Relaxed structures: P-31m BaSb2O6(10-11) on Fm-3m SrO(100)

1 cell of BaSb2O6(10-11) on 3 of SrO(100), with [1-210] along [001]; the film is strained by +4.8% and −3.1% in the plane and −0.2% along its normal. The learned potential PET-MAD placed the film on the substrate, for up to three pairs of terminations. DFT then relaxed up to 6 Å on each side of the interface, with the rest of the substrate held and the rest of the film rigid, and the same atoms of each slab alone.

The interface (6 Ba, 57 O, 12 Sb and 21 Sr atoms), relaxed in r2SCAN+rVV10:
96
Lattice="3.6408 3.6408 0 -7.2816 3.6408 0 0 0 51.2" pbc="T T F"
Sr 0 0 6.866
O -1.821 1.816 6.937
Sr -3.641 3.641 6.866
Sr 0 3.641 6.866
O -5.462 5.457 6.937
O -1.821 5.457 6.937
O -0.001 0.001 9.417
Sr -1.82 1.822 9.416
Sr 1.821 1.822 9.416
O -3.642 3.642 9.417
O -0.001 3.642 9.417
Sr -1.82 5.463 9.416
Sr 0 0 11.997
O -1.82 1.82 11.997
O 1.82 1.82 11.997
Sr -3.641 3.641 11.997
Sr 0 3.641 11.997
O -1.82 5.461 11.997
O 0 0 14.572
Sr -1.82 1.82 14.572
Sr 1.82 1.82 14.572
O -3.641 3.641 14.572
O 0 3.641 14.572
Sr -1.82 5.461 14.572
Sr 0 0 17.146
O -1.82 1.82 17.146
O 1.82 1.82 17.146
Sr -3.641 3.641 17.146
Sr 0 3.641 17.146
O -1.82 5.461 17.146
Sr -1.833 1.825 19.683
Sr 1.831 1.839 19.679
O 0.024 3.597 19.713
O -3.707 3.69 19.723
O -7.242 3.643 19.765
Sr -1.808 5.438 19.766
O -1.919 1.813 22.006
Sr 0.013 0.061 22.306
Sr -3.59 3.545 22.347
O -1.832 5.389 22.302
Sr -0.031 3.657 22.363
O 1.949 2.006 22.664
O -0.171 1.613 24.188
O -4.545 3.87 24.608
Sb 1.75 1.865 24.7
O 1.13 3.839 24.895
Ba -1.624 5.167 25.426
O -3.938 6.382 25.508
Sb -0.948 0.95 25.879
O -1.854 2.652 26.355
O 0.903 1.396 26.473
O 2.169 4.198 27.774
O -0.56 5.536 27.769
Sb -2.328 2.294 28.265
O -2.87 4.203 28.565
Ba -5.448 5.404 28.894
O -0.7 2.934 29.189
Sb -1.241 4.838 29.501
O -3.007 1.594 30.014
O -5.764 2.944 29.959
O -4.508 5.849 31.346
O -1.748 4.496 31.401
Sb -2.631 6.24 31.859
O 0.455 0.867 32.172
Ba -2.091 2.054 32.474
O -4.636 3.237 32.777
Sb -5.189 5.146 33.088
O 1.21 3.252 33.546
O -3.315 5.543 33.601
O -1.175 2.516 34.933
O -5.697 4.803 34.988
Sb 0.702 2.908 35.445
O 0.148 4.816 35.759
Ba -2.399 6.003 36.061
O 2.337 3.545 36.364
Sb -1.857 1.814 36.675
O -2.739 3.56 37.133
O 0.018 2.21 37.188
O -5.123 2.824 38.52
O -2.364 1.471 38.575
Sb -3.247 3.215 39.032
O -3.801 5.124 39.346
Ba 0.892 2.633 39.597
O -1.616 3.866 39.963
Sb -2.166 5.768 40.28
O -6.612 3.883 40.717
O -3.926 2.535 40.796
O 1.883 3.2 41.904
O -2.682 5.467 42.209
Sb -3.567 7.232 42.608
O -0.532 1.867 42.682
Ba -2.985 2.931 43.235
Sb 1.046 2.673 43.593
O -5.669 4.383 43.579
O 0.027 4.119 44.214
O 2.847 3.068 44.307

The strained slab of P-31m BaSb2O6(10-11) alone (6 Ba, 36 O and 12 Sb atoms), relaxed in r2SCAN+rVV10:
54
Lattice="3.6408 3.6408 0 -7.2816 3.6408 0 0 0 33.6" pbc="T T F"
O -0.075 1.388 6.781
O -4.546 3.97 6.868
Sb 1.725 1.77 7.494
O 1.172 3.702 7.494
Ba -1.519 5.128 7.836
O -3.974 6.214 8.395
Sb -0.935 0.844 8.472
O -1.824 2.605 8.864
O 0.895 1.24 9.176
O -0.575 5.542 10.277
O 2.105 4.197 10.354
Sb -2.34 2.311 10.791
O -2.879 4.211 11.104
Ba -5.393 5.445 11.483
O -0.708 2.951 11.716
Sb -1.247 4.855 12.036
O -3.013 1.611 12.549
O -5.77 2.961 12.494
O -1.754 4.513 13.935
O -4.514 5.866 13.881
Sb -2.638 6.257 14.393
O 0.449 0.884 14.707
Ba -2.097 2.071 15.008
O -4.643 3.254 15.312
Sb -5.196 5.163 15.622
O 1.204 3.269 16.081
O -3.321 5.56 16.136
O -1.181 2.533 17.468
O -5.703 4.821 17.522
Sb 0.695 2.925 17.98
O 0.141 4.833 18.294
Ba -2.405 6.019 18.595
O 2.331 3.562 18.898
Sb -1.863 1.831 19.209
O 0.012 2.227 19.722
O -2.745 3.577 19.667
O -2.37 1.488 21.109
O -5.13 2.841 21.055
Sb -3.253 3.232 21.567
O -3.807 5.141 21.88
Ba 0.886 2.65 22.131
O -1.622 3.883 22.498
Sb -2.172 5.785 22.814
O -3.932 2.552 23.33
O -6.618 3.9 23.251
O 1.877 3.217 24.439
O -2.688 5.484 24.744
Sb -7.214 3.608 25.142
O -0.539 1.884 25.216
Ba -2.991 2.948 25.769
Sb 1.04 2.69 26.128
O -5.675 4.399 26.113
O 0.021 4.136 26.748
O 2.841 3.085 26.842
